Relaxed surfaces of TaNb7O20 (Immm)

Miller indices refer to the conventional cell with roughly a = 20.4 Å, b = 20.4 Å, c = 3.8 Å. A slab's termination, or an adsorbate's site, needn't be the most stable one. Unless it was free, the lattice is the bulk crystal's, which may come from another functional.

A (110) slab (14 Nb, 40 O and 2 Ta atoms), relaxed in r2SCAN:
56
Lattice="3.8043 0 0 1.9021 14.459 0 0 0 27.5835" pbc="T T F"
O 3.804 2.058 7.488
O 1.902 12.385 7.5
O 1.902 4.072 7.558
O 3.804 6.375 7.568
O 1.902 8.077 7.57
O 3.804 10.381 7.559
O 3.804 14.447 7.714
Nb 1.902 1.908 7.989
Nb 1.902 5.817 7.995
Nb 3.804 8.636 7.999
Nb 3.804 12.545 7.995
O 1.902 2.039 9.739
O 1.902 5.882 9.761
O 3.804 8.574 9.763
O 3.804 12.41 9.755
O 3.804 2.083 11.706
O 3.804 6.339 11.737
O 1.902 8.122 11.737
O 1.902 12.358 11.704
O 3.804 14.447 11.728
O 1.902 4.023 11.822
O 3.804 10.434 11.824
Nb 1.902 1.869 11.905
Nb 1.902 5.788 11.895
Nb 3.804 8.656 11.906
Ta 3.804 12.542 11.879
O 1.902 1.944 13.795
O 1.902 5.992 13.793
O 3.804 8.461 13.791
O 3.804 12.509 13.788
Ta 1.902 1.91 15.704
Nb 1.902 5.796 15.678
Nb 3.804 8.665 15.689
Nb 3.804 12.583 15.679
O 1.902 4.018 15.759
O 3.804 6.33 15.847
O 1.902 8.113 15.847
O 3.804 10.429 15.761
O 1.902 0.005 15.856
O 3.804 2.094 15.879
O 1.902 12.369 15.877
O 1.902 2.042 17.828
O 1.902 5.878 17.82
O 3.804 8.57 17.823
O 3.804 12.413 17.844
Nb 1.902 1.907 19.589
Nb 1.902 5.816 19.585
Nb 3.804 8.635 19.588
Nb 3.804 12.544 19.594
O 1.902 0.005 19.87
O 1.902 4.071 20.025
O 3.804 6.375 20.013
O 1.902 8.077 20.015
O 3.804 10.38 20.026
O 3.804 2.067 20.083
O 1.902 12.394 20.095

A (101) slab (42 Nb, 120 O and 6 Ta atoms), relaxed in r2SCAN with the first 66 atoms held:
168
Lattice="14.5836 0 0 -0.2447 14.5815 0 0 0 26.662" pbc="T T F"
O 1.325 2.836 11.19
O 5.472 7.054 11.19
O 7.378 8.992 11.19
O 11.526 13.209 11.19
Nb 7.855 6.616 11.563
O 5.544 2.86 11.747
O 11.572 8.991 11.747
O 1.087 13.272 11.732
O 7.628 4.871 11.761
O 9.596 6.873 11.761
Nb 7.837 2.752 12.065
Nb 11.719 6.7 12.065
O 7.682 0.876 12.289
O 9.595 2.923 12.276
O 11.577 4.939 12.276
O 13.592 6.886 12.289
O 1.03 9.07 12.272
O 5.288 13.399 12.272
Ta 11.69 2.845 12.564
Nb 0.893 6.758 12.556
Nb 7.597 13.575 12.556
O 11.591 0.949 12.798
O 13.585 2.976 12.798
O 1.025 5.014 12.801
O 3.008 7.014 12.803
O 5.223 9.204 12.811
O 7.376 11.456 12.803
O 9.343 13.472 12.801
Nb 0.873 2.872 13.06
Nb 4.75 6.816 13.06
Nb 7.604 9.717 13.06
Nb 11.481 13.661 13.06
O 1.008 1.003 13.322
O 3.011 3.061 13.319
O 4.978 5.077 13.317
O 7.131 7.329 13.309
O 9.346 9.519 13.317
O 11.329 11.519 13.319
O 13.353 13.557 13.322
Nb 4.757 2.958 13.564
Nb 11.461 9.775 13.564
Ta 0.664 13.688 13.556
O 4.917 1.076 13.831
O 7.066 3.134 13.848
O 11.324 7.464 13.848
O 13.346 9.647 13.831
O 0.777 11.594 13.844
O 2.759 13.61 13.844
Nb 0.636 9.834 14.055
Nb 4.517 13.781 14.055
O 11.267 3.261 14.388
O 0.782 7.543 14.374
O 2.758 9.66 14.359
O 4.727 11.662 14.359
O 6.81 13.673 14.374
Nb 4.499 9.917 14.557
O 0.828 3.324 14.93
O 4.976 7.541 14.93
O 6.882 9.48 14.93
O 11.029 13.697 14.93
Nb 7.359 7.104 15.303
O 5.048 3.348 15.487
O 7.131 5.359 15.501
O 9.1 7.361 15.501
O 11.076 9.478 15.487
O 0.591 13.76 15.472
O 7.627 5.551 6.847
O 1.756 2.48 7.444
O 11.92 12.796 7.423
O 10.464 6.323 7.451
O 8.082 8.377 7.467
Nb 8.64 6.589 7.769
O 8.197 0.158 8.036
O 6.438 2.59 8.015
O 9.911 2.648 8.103
O 14.196 6.463 8.095
O 12.08 8.355 8.149
O 12.167 4.457 8.216
Nb 12.259 6.353 8.314
Nb 8.202 1.987 8.364
O 1.509 8.516 8.626
O 5.864 12.993 8.608
O 7.814 11.01 8.69
O 11.895 0.638 8.781
Ta 12.043 2.533 8.837
O 3.54 6.577 8.803
O 13.925 2.483 8.906
Nb 1.373 6.415 8.861
Nb 7.987 12.968 8.897
O 1.476 4.645 9.046
Nb 1.311 2.435 9.097
O 9.753 13.003 9.089
Nb 11.92 13.265 9.066
O 5.806 8.592 9.157
Nb 7.985 9.245 9.19
Nb 5.264 6.526 9.328
O 1.527 0.489 9.438
O 3.596 2.676 9.44
O 13.896 13.17 9.426
O 5.594 4.777 9.497
O 7.717 6.729 9.534
O 11.802 11.071 9.464
O 9.717 9.039 9.595
Nb 5.31 2.549 9.733
Nb 11.947 9.35 9.762
O 1.305 11.215 9.776
O 3.198 13.155 9.795
Ta 1.118 13.256 9.904
O 5.427 0.681 10.009
O 7.814 2.407 10.12
O 11.875 6.681 10.078
O 13.839 9.258 10.136
Nb 1.153 9.424 10.182
Nb 4.975 13.311 10.167
O 11.637 2.845 10.554
O 1.186 6.972 10.611
O 3.268 9.19 10.622
O 5.235 11.218 10.576
O 7.382 13.24 10.62
Nb 5.028 9.456 10.792
Nb 7.393 3.168 15.897
Nb 11.286 7.134 15.894
O 7.344 1.237 15.978
O 13.223 7.213 15.98
O 0.502 9.945 16.023
O 4.402 13.917 16.02
O 9.155 3.352 16.177
O 11.135 5.369 16.172
Nb 0.527 7.086 16.412
Nb 7.26 13.926 16.411
O 2.637 7.263 16.455
O 4.44 9.966 16.516
O 7.116 11.824 16.452
Ta 11.179 3.343 16.555
O 11.2 1.279 16.661
Nb 0.485 3.303 16.701
O 13.245 3.357 16.655
Nb 11.043 14.036 16.701
O 6.517 7.929 16.916
O 0.584 5.321 16.959
Nb 4.39 7.233 17.023
Nb 7.179 10.067 17.016
O 9.024 13.904 16.956
O 2.621 3.417 17.194
O 10.962 11.903 17.196
Ta 0.285 14.059 17.237
O 0.556 1.43 17.302
Nb 4.464 3.426 17.261
Nb 10.989 10.058 17.258
O 12.918 13.999 17.299
O 6.481 3.421 17.526
O 4.558 5.426 17.516
O 11.022 8.041 17.525
O 8.986 9.93 17.51
Nb 0.214 10.242 17.781
Nb 4.1 14.196 17.78
O 0.407 8.169 17.898
O 0.26 12.152 17.876
O 6.176 14.035 17.897
O 2.192 14.117 17.876
O 4.468 1.515 17.959
O 12.897 10.086 17.955
O 10.969 3.562 18.26
Nb 4.04 10.367 18.273
O 4.204 8.299 18.519
O 2.168 10.234 18.47
O 6.109 10.236 18.512
O 4.14 12.24 18.467

A (101) slab (42 Nb, 120 O and 6 Ta atoms), relaxed in r2SCAN with the first 60 atoms held:
168
Lattice="14.5836 0 0 -0.2447 14.5815 0 0 0 26.1202" pbc="T T F"
O 1.325 2.836 11.19
O 5.472 7.054 11.19
O 7.378 8.992 11.19
O 11.526 13.209 11.19
Nb 7.855 6.616 11.563
O 5.544 2.86 11.747
O 11.572 8.991 11.747
O 1.087 13.272 11.732
O 7.628 4.871 11.761
O 9.596 6.873 11.761
Nb 7.837 2.752 12.065
Nb 11.719 6.7 12.065
O 7.682 0.876 12.289
O 9.595 2.923 12.276
O 11.577 4.939 12.276
O 13.592 6.886 12.289
O 1.03 9.07 12.272
O 5.288 13.399 12.272
Ta 11.69 2.845 12.564
Nb 0.893 6.758 12.556
Nb 7.597 13.575 12.556
O 11.591 0.949 12.798
O 13.585 2.976 12.798
O 1.025 5.014 12.801
O 3.008 7.014 12.803
O 5.223 9.204 12.811
O 7.376 11.456 12.803
O 9.343 13.472 12.801
Nb 0.873 2.872 13.06
Nb 4.75 6.816 13.06
Nb 7.604 9.717 13.06
Nb 11.481 13.661 13.06
O 1.008 1.003 13.322
O 3.011 3.061 13.319
O 4.978 5.077 13.317
O 7.131 7.329 13.309
O 9.346 9.519 13.317
O 11.329 11.519 13.319
O 13.353 13.557 13.322
Nb 4.757 2.958 13.564
Nb 11.461 9.775 13.564
Ta 0.664 13.688 13.556
O 4.917 1.076 13.831
O 7.066 3.134 13.848
O 11.324 7.464 13.848
O 13.346 9.647 13.831
O 0.777 11.594 13.844
O 2.759 13.61 13.844
Nb 0.636 9.834 14.055
Nb 4.517 13.781 14.055
O 11.267 3.261 14.388
O 0.782 7.543 14.374
O 2.758 9.66 14.359
O 4.727 11.662 14.359
O 6.81 13.673 14.374
Nb 4.499 9.917 14.557
O 0.828 3.324 14.93
O 4.976 7.541 14.93
O 6.882 9.48 14.93
O 11.029 13.697 14.93
O 8.906 6.889 6.853
O 8.217 4.011 7.404
O 6.102 6.314 7.457
O 11.832 12.768 7.474
Nb 7.906 5.827 7.76
O 1.511 12.958 7.887
O 11.915 4.603 8.045
O 14.323 6.385 8.038
O 11.847 8.07 7.997
O 8.112 0.357 8.079
O 6.168 2.433 8.199
Nb 8.273 2.259 8.331
O 10.134 2.4 8.296
Nb 12.5 6.349 8.36
O 1.453 8.444 8.622
O 5.861 12.951 8.627
O 3.489 6.628 8.663
O 12.153 0.711 8.829
Ta 12.115 2.564 8.818
O 14.072 2.753 8.769
O 1.599 4.581 8.85
O 7.835 10.951 8.824
Nb 7.911 13.155 8.845
Nb 1.53 6.411 8.858
O 9.678 13.082 9.047
O 5.864 8.627 9.144
Nb 11.926 13.287 9.106
O 3.381 2.598 9.225
Nb 5.237 6.444 9.178
Nb 7.902 9.233 9.318
O 1.373 0.694 9.419
Nb 1.329 2.511 9.413
O 7.724 6.71 9.536
O 9.652 8.893 9.483
O 11.726 10.927 9.457
O 13.772 13.144 9.487
O 5.387 4.716 9.627
Ta 1.109 13.207 9.553
Nb 5.143 2.49 9.721
Nb 11.865 9.225 9.735
O 1.165 11.114 9.94
O 13.734 9.069 10.003
O 3.206 13.131 10.008
O 5.293 0.658 10.13
O 7.891 2.643 10.08
O 12.044 6.684 10.118
Nb 1.084 9.37 10.208
Nb 4.954 13.291 10.232
O 11.812 2.933 10.536
O 1.256 6.843 10.618
O 3.215 9.145 10.573
O 5.235 11.149 10.613
O 7.387 13.314 10.613
Nb 4.97 9.396 10.769
Nb 7.384 7.137 15.351
O 4.967 3.219 15.507
O 7.119 5.385 15.507
O 9.139 7.388 15.547
O 11.098 9.691 15.502
O 0.542 13.601 15.584
Nb 7.4 3.242 15.888
Nb 11.27 7.163 15.912
O 7.306 1.294 15.99
O 0.31 9.849 16.002
O 4.464 13.89 16.04
O 9.148 3.402 16.112
O 13.203 7.464 16.117
O 11.189 5.42 16.181
Nb 0.489 7.308 16.386
Nb 7.211 14.044 16.399
O 6.967 11.817 16.493
Ta 11.245 3.327 16.567
O 13.165 3.389 16.633
O 2.702 7.64 16.638
O 4.63 9.823 16.584
O 11.226 1.257 16.701
O 0.628 5.607 16.663
Nb 11.025 14.022 16.707
Nb 4.452 7.3 16.802
Nb 7.117 10.089 16.942
O 8.973 13.935 16.895
Nb 0.429 3.246 17.015
O 6.49 7.907 16.977
O 2.676 3.451 17.073
O 0.445 1.241 17.291
Nb 4.443 3.379 17.275
O 4.519 5.582 17.296
Nb 10.824 10.122 17.262
O 10.755 11.952 17.27
Ta 0.239 13.969 17.302
O 12.865 13.78 17.351
O 6.493 3.582 17.493
O 10.901 8.089 17.498
O 8.865 9.905 17.458
Nb -0.146 10.184 17.76
O 2.22 14.133 17.824
Nb 4.081 14.274 17.789
O 6.186 14.1 17.921
O 4.487 1.594 18.041
O 0.507 8.464 18.123
O 12.614 10.148 18.082
O 0.439 11.931 18.076
O 10.843 3.575 18.233
Nb 4.448 10.706 18.36
O 0.522 3.766 18.646
O 6.252 10.22 18.663
O 4.137 12.523 18.716
O 3.448 9.644 19.267

A (011) slab (42 Nb, 120 O and 6 Ta atoms), relaxed in r2SCAN with the first 60 atoms held:
168
Lattice="14.5836 0 0 0.2514 14.5814 0 0 0 27.1996" pbc="T T F"
O 11.267 0.893 11.73
O 7.131 5.101 11.73
O 5.223 7.042 11.73
O 1.087 11.25 11.73
Nb 7.604 7.474 12.102
O 0.828 0.814 12.269
O 11.324 5.093 12.285
O 9.346 7.216 12.299
O 7.376 9.22 12.299
O 5.288 11.234 12.285
Nb 11.461 7.4 12.604
Nb 7.597 11.331 12.604
O 5.048 0.695 12.814
O 0.782 5.035 12.814
O 13.346 7.208 12.829
O 11.329 9.149 12.814
O 9.343 11.169 12.814
O 7.437 13.22 12.829
Nb 7.341 0.509 13.094
Nb 0.636 7.331 13.094
Nb 11.481 11.285 13.113
O 9.099 0.62 13.341
O 7.131 2.635 13.343
O 2.758 7.085 13.343
O 0.777 9.086 13.341
O 13.353 11.118 13.34
O 11.346 13.159 13.34
O 4.976 4.891 13.351
Ta 11.194 0.471 13.6
Nb 7.359 4.373 13.6
Nb 4.499 7.282 13.6
Ta 0.664 11.184 13.6
O 6.882 6.764 13.848
O 13.089 0.538 13.86
O 11.081 2.569 13.858
O 9.1 4.57 13.857
O 4.727 9.02 13.857
O 2.759 11.035 13.858
O 0.763 13.077 13.86
Nb 0.376 0.37 14.086
Nb 11.222 4.324 14.106
Nb 4.517 11.146 14.106
O 2.515 0.486 14.385
O 0.529 2.506 14.385
O 13.096 4.447 14.371
O 11.076 6.62 14.386
O 6.81 10.96 14.386
O 4.672 13.017 14.371
Nb 4.261 0.324 14.596
Nb 0.397 4.255 14.596
O 6.57 0.421 14.915
O 4.481 2.435 14.9
O 2.512 4.439 14.9
O 0.534 6.562 14.915
O 11.029 10.841 14.93
Nb 4.254 4.181 15.098
O 10.771 0.405 15.47
O 6.634 4.614 15.47
O 4.727 6.554 15.47
O 0.591 10.762 15.47
O 7.678 7.209 7.052
O 7.897 10.159 8.036
O 9.929 8.033 8.432
Nb 7.952 8.214 8.399
O 13.762 7.739 8.554
O 7.884 13.822 8.637
O 11.696 5.823 8.718
O 9.991 11.874 8.69
O 5.864 8.331 8.83
O 11.918 9.821 8.816
Nb 11.774 7.891 8.889
Nb 8.127 11.857 8.886
O 1.019 5.687 9.128
O 2.921 7.616 9.056
O 5.859 11.708 9.18
O 13.815 11.772 9.232
O 9.645 1.134 9.27
O 7.528 3.102 9.29
Nb 0.931 7.65 9.315
O 5.621 0.998 9.425
Nb 7.764 1.029 9.377
O 1.031 9.639 9.419
Nb 11.892 11.719 9.375
O 11.858 13.742 9.361
O 2.89 11.721 9.506
O 5.587 5.242 9.723
O 11.555 3.003 9.762
Ta 11.569 0.972 9.947
O 13.513 1.108 9.894
Nb 7.663 4.868 9.908
Ta 1.041 11.489 9.927
Nb 4.532 7.965 9.969
O 1.053 13.613 10.038
O 9.465 4.916 10.11
O 7.739 7.047 10.054
O 2.742 1.074 10.177
Nb 11.624 4.775 10.258
O 0.932 2.985 10.418
Nb 4.593 11.689 10.423
Nb 0.776 0.822 10.459
O 11.649 7.47 10.641
O 4.193 9.604 10.599
O 7.976 11.474 10.624
O 13.483 4.878 10.67
Nb 4.474 0.878 10.829
Nb 0.827 4.738 10.775
O 4.567 13.519 10.898
O 2.935 5.082 11.039
O 7.571 0.833 11.13
O 0.852 7.263 11.101
O 11.596 11.429 11.106
O 4.729 2.885 11.237
Nb 4.681 4.704 11.31
Nb 7.084 6.964 15.936
O 0.385 0.373 15.983
O 10.897 4.465 16.034
O 4.657 10.822 16.034
O 8.869 6.722 16.09
O 6.876 8.754 16.093
O 4.282 0.166 16.542
O 0.239 4.276 16.542
O 12.907 6.806 16.514
Nb 10.993 6.976 16.51
Nb 7.164 10.871 16.518
O 7.029 12.788 16.514
Nb 11.029 10.842 16.788
O 10.84 8.748 16.899
O 8.934 10.688 16.908
Nb 6.911 0.109 16.959
O 6.775 2.242 17.02
O 2.358 6.736 17.018
Nb 0.227 6.909 16.955
O 4.244 4.167 17.052
O 12.818 10.676 17.22
O 10.895 12.634 17.216
O 8.661 0.144 17.305
O 0.293 8.658 17.301
O 6.279 6.168 17.492
Nb 6.915 3.97 17.593
Nb 4.088 6.847 17.587
Ta 10.717 0.039 17.651
Nb 14.581 0 17.747
O 12.735 0.104 17.718
O 10.682 2.148 17.688
O 2.332 10.647 17.684
Ta 0.222 10.716 17.65
O 0.32 12.733 17.726
Nb 10.751 3.951 17.819
Nb 4.134 10.684 17.819
O 4.254 8.655 18.05
O 8.726 4.105 18.054
O 10.716 6.034 18.058
O 6.219 10.612 18.065
Nb 14.536 3.869 18.323
Nb 4.118 14.469 18.323
O 14.615 2.015 18.393
O 2.269 14.578 18.391
O 5.91 -0.001 18.53
O 12.605 3.985 18.505
O 0.103 5.906 18.528
O 4.202 12.535 18.506
Nb 3.793 3.729 18.814
O 3.91 1.867 18.969
O 1.936 3.875 18.968
O 5.863 3.859 19.096
O 3.96 5.795 19.091
O 14.686 10.486 19.358
O 10.746 14.498 19.36

A (011) slab (70 Nb, 200 O and 10 Ta atoms), relaxed in r2SCAN with the first 60 atoms held:
280
Lattice="14.5836 0 0 0.2514 14.5814 0 0 0 34.6798" pbc="T T F"
O 10.771 0.405 15.47
O 6.634 4.614 15.47
O 4.727 6.554 15.47
O 0.591 10.762 15.47
Nb 7.107 6.986 15.842
O 0.332 0.327 16.01
O 10.828 4.606 16.025
O 8.85 6.729 16.04
O 6.88 8.732 16.04
O 4.792 10.747 16.025
Nb 10.965 6.913 16.344
Nb 7.101 10.844 16.344
O 4.551 0.207 16.554
O 0.286 4.547 16.554
O 12.85 6.72 16.569
O 10.832 8.661 16.555
O 8.847 10.682 16.555
O 6.941 12.732 16.569
Nb 6.844 0.021 16.834
Nb 0.139 6.843 16.834
Nb 10.985 10.797 16.853
O 8.602 0.132 17.081
O 6.635 2.147 17.083
O 4.48 4.403 17.091
O 2.261 6.597 17.083
O 0.281 8.599 17.081
O 12.857 10.63 17.08
O 10.85 12.671 17.08
Nb 6.863 3.885 17.34
Nb 4.003 6.795 17.34
Ta 14.751 10.697 17.34
Ta 10.949 14.564 17.34
O 12.592 0.05 17.6
O 10.585 2.081 17.598
O 8.604 4.083 17.597
O 6.386 6.277 17.588
O 4.23 8.532 17.597
O 2.263 10.547 17.598
O 0.267 12.59 17.6
Nb 10.726 3.837 17.846
Nb 4.021 10.658 17.846
Nb 14.715 14.464 17.826
O 14.617 2.019 18.125
O 12.599 3.959 18.111
O 10.58 6.133 18.126
O 6.314 10.473 18.126
O 4.176 12.529 18.111
O 2.27 14.58 18.125
Nb 14.485 3.767 18.336
Nb 4.016 14.417 18.336
O 3.985 1.948 18.64
O 2.016 3.951 18.64
O 14.621 6.074 18.655
O 10.533 10.353 18.67
O 6.325 14.514 18.655
Nb 3.758 3.694 18.838
O 6.138 4.126 19.21
O 4.231 6.066 19.21
O 14.678 10.274 19.21
O 10.526 14.499 19.21
O 7.727 7.291 6.979
O 7.887 10.145 8.061
Nb 7.935 8.22 8.388
O 13.725 7.779 8.627
O 9.879 8.048 8.567
O 11.884 9.866 8.736
O 9.966 11.866 8.684
O 7.867 13.785 8.658
O 5.866 8.293 8.815
O 11.656 5.92 8.855
Nb 8.126 11.838 8.929
Nb 11.748 7.989 8.993
O 2.877 7.648 9.052
O 9.624 1.101 9.227
O 0.981 5.743 9.153
O 5.915 11.709 9.172
O 13.777 11.762 9.242
O 7.528 3.015 9.264
O 11.83 13.714 9.318
O 5.649 0.995 9.422
Nb 7.762 0.959 9.423
Nb 0.883 7.793 9.373
O 1.027 9.692 9.391
Nb 11.862 11.738 9.414
O 2.93 11.71 9.485
O 11.525 2.985 9.712
O 5.612 5.147 9.693
O 13.48 1.106 9.769
O 1.081 13.647 9.806
Ta 11.547 0.957 9.897
Nb 7.659 4.748 9.903
Nb 4.485 8.018 9.934
Ta 1.031 11.636 9.882
O 9.448 4.838 10.095
O 7.724 6.949 10.057
O 2.75 1.097 10.207
O 0.918 2.978 10.296
Nb 11.607 4.739 10.273
Nb 0.728 0.864 10.37
Nb 4.615 11.703 10.391
O 4.196 9.646 10.609
Nb 0.804 4.739 10.698
O 13.461 4.826 10.685
O 8.065 11.495 10.695
Nb 4.474 0.869 10.81
O 11.686 7.765 10.78
O 4.557 13.525 10.868
O 2.917 5.038 10.998
O 11.526 11.384 11.127
O 7.621 0.778 11.199
O 0.808 7.362 11.159
O 4.737 2.874 11.265
Nb 4.664 4.684 11.258
O 5.118 7.043 11.616
O 11.256 0.839 11.654
O 7.168 4.928 11.749
O 1.01 11.401 11.652
Nb 7.654 7.431 11.985
O 7.367 9.204 12.025
O 0.624 0.719 12.124
O 11.27 5.18 12.207
O 5.366 11.313 12.237
O 9.392 7.316 12.342
Nb 7.681 11.264 12.648
O 0.746 5.1 12.745
Nb 11.474 7.506 12.736
O 5.102 0.664 12.752
O 7.496 13.161 12.827
O 13.341 7.25 12.939
O 11.382 9.241 13.042
O 9.401 11.113 13.009
Nb 7.386 0.441 13.17
Nb 0.649 7.361 13.158
Nb 11.557 11.367 13.207
O 7.168 2.557 13.336
O 4.954 4.917 13.324
O 2.756 7.119 13.269
O 13.429 11.198 13.288
O 11.406 13.235 13.273
O 0.794 9.142 13.363
O 9.134 0.57 13.474
Nb 7.343 4.303 13.64
Nb 4.521 7.261 13.567
Ta 11.224 0.551 13.7
O 11.097 2.593 13.75
O 2.798 11.051 13.73
Ta 0.747 11.2 13.693
O 6.888 6.784 13.762
O 4.754 9.005 13.811
O 13.119 0.573 13.881
O 9.085 4.542 13.869
O 0.83 13.111 13.889
Nb 11.219 4.381 14.089
Nb 4.582 11.152 14.089
Nb 0.423 0.402 14.199
O 2.529 0.533 14.25
O 0.547 2.524 14.287
O 13.087 4.462 14.328
O 6.796 10.9 14.345
O 11.053 6.574 14.382
O 4.665 13.023 14.367
Nb 4.296 0.353 14.579
Nb 0.419 4.293 14.566
O 6.53 0.397 14.888
O 4.495 2.452 14.867
O 2.504 4.445 14.866
O 0.565 6.545 14.892
O 11.137 10.99 14.926
Nb 4.255 4.208 15.101
Nb 6.592 6.479 19.64
O 10.312 4.115 19.73
O 4.293 10.242 19.73
O 14.628 14.377 19.662
O 8.348 6.235 19.78
O 6.379 8.24 19.78
O 14.358 4.071 20.24
Nb 10.448 6.416 20.187
Nb 6.595 10.335 20.188
O 4.317 14.286 20.239
O 12.355 6.228 20.288
O 6.44 12.246 20.288
O 10.315 8.172 20.402
O 8.349 10.172 20.403
Nb 10.507 10.327 20.588
Nb 14.221 6.311 20.657
Nb 6.555 14.109 20.658
O 6.136 1.655 20.806
O 3.991 3.922 20.803
O 1.762 6.107 20.807
O 12.337 10.119 20.805
O 10.33 12.16 20.805
O 14.348 8.078 20.924
O 8.324 14.206 20.925
Nb 6.351 3.389 21.164
Nb 3.499 6.293 21.163
Ta 14.247 10.119 21.228
Ta 10.363 14.07 21.228
O 10.069 1.578 21.308
O 1.751 10.042 21.308
O 14.321 12.086 21.315
O 12.331 14.11 21.314
O 8.117 3.586 21.378
O 5.89 5.789 21.363
O 3.725 8.055 21.378
Nb 10.21 3.336 21.543
Nb 3.511 10.153 21.543
Nb 14.154 13.912 21.477
O 14.093 1.482 21.637
O 1.725 14.066 21.638
O 12.096 3.445 21.756
O 3.653 12.036 21.756
O 10.099 5.627 21.902
O 5.801 10.001 21.902
Nb 13.974 3.202 21.982
Nb 3.442 13.919 21.983
O 3.434 1.418 22.227
O 1.476 3.409 22.227
O 14.11 5.497 22.41
O 5.739 14.013 22.41
Nb 3.216 3.163 22.523
O 10.123 9.95 22.503
O 5.627 3.559 22.963
O 3.656 5.564 22.962
O 14.114 9.891 23.009
O 10.133 13.94 23.008
Nb 6.11 6.006 23.438
O 14.258 14.014 23.442
O 9.938 3.457 23.496
O 3.628 9.878 23.496
O 7.882 5.745 23.592
O 5.88 7.782 23.592
O 13.834 3.107 23.942
O 3.347 13.78 23.943
O 11.918 5.846 23.988
Nb 10.013 5.997 24.026
Nb 6.169 9.907 24.027
O 6.051 11.814 23.989
Nb 10.04 9.868 24.308
Nb 13.821 5.951 24.428
O 9.836 7.758 24.415
O 7.927 9.7 24.416
Nb 6.189 13.715 24.429
O 5.799 1.248 24.477
O 3.175 3.121 24.46
O 1.349 5.776 24.477
O 13.876 7.695 24.82
O 11.816 9.674 24.828
O 9.877 11.647 24.828
O 7.933 13.741 24.82
O 5.267 5.176 24.949
Nb 5.927 2.972 25.066
Nb 3.075 5.875 25.066
O 9.662 1.148 25.178
O 1.314 9.641 25.179
Ta 13.777 9.746 25.241
O 13.9 11.742 25.215
Ta 9.982 13.606 25.24
Nb 13.834 13.598 25.169
O 11.98 13.695 25.215
Nb 9.774 2.946 25.275
Nb 3.114 9.723 25.275
O 7.722 3.123 25.521
O 3.256 7.667 25.52
O 9.729 5.03 25.554
O 5.197 9.639 25.554
Nb 13.543 2.823 25.737
Nb 3.057 13.493 25.737
O 13.607 0.992 25.9
O 11.614 2.976 25.94
O 13.695 4.879 25.93
O 3.176 11.562 25.94
O 1.227 13.587 25.9
O 5.115 13.608 25.931
Nb 2.77 2.723 26.25
O 2.888 0.871 26.414
O 0.921 2.872 26.413
O 4.835 2.861 26.539
O 2.945 4.784 26.539
O 13.726 9.54 26.952
O 9.776 13.56 26.951
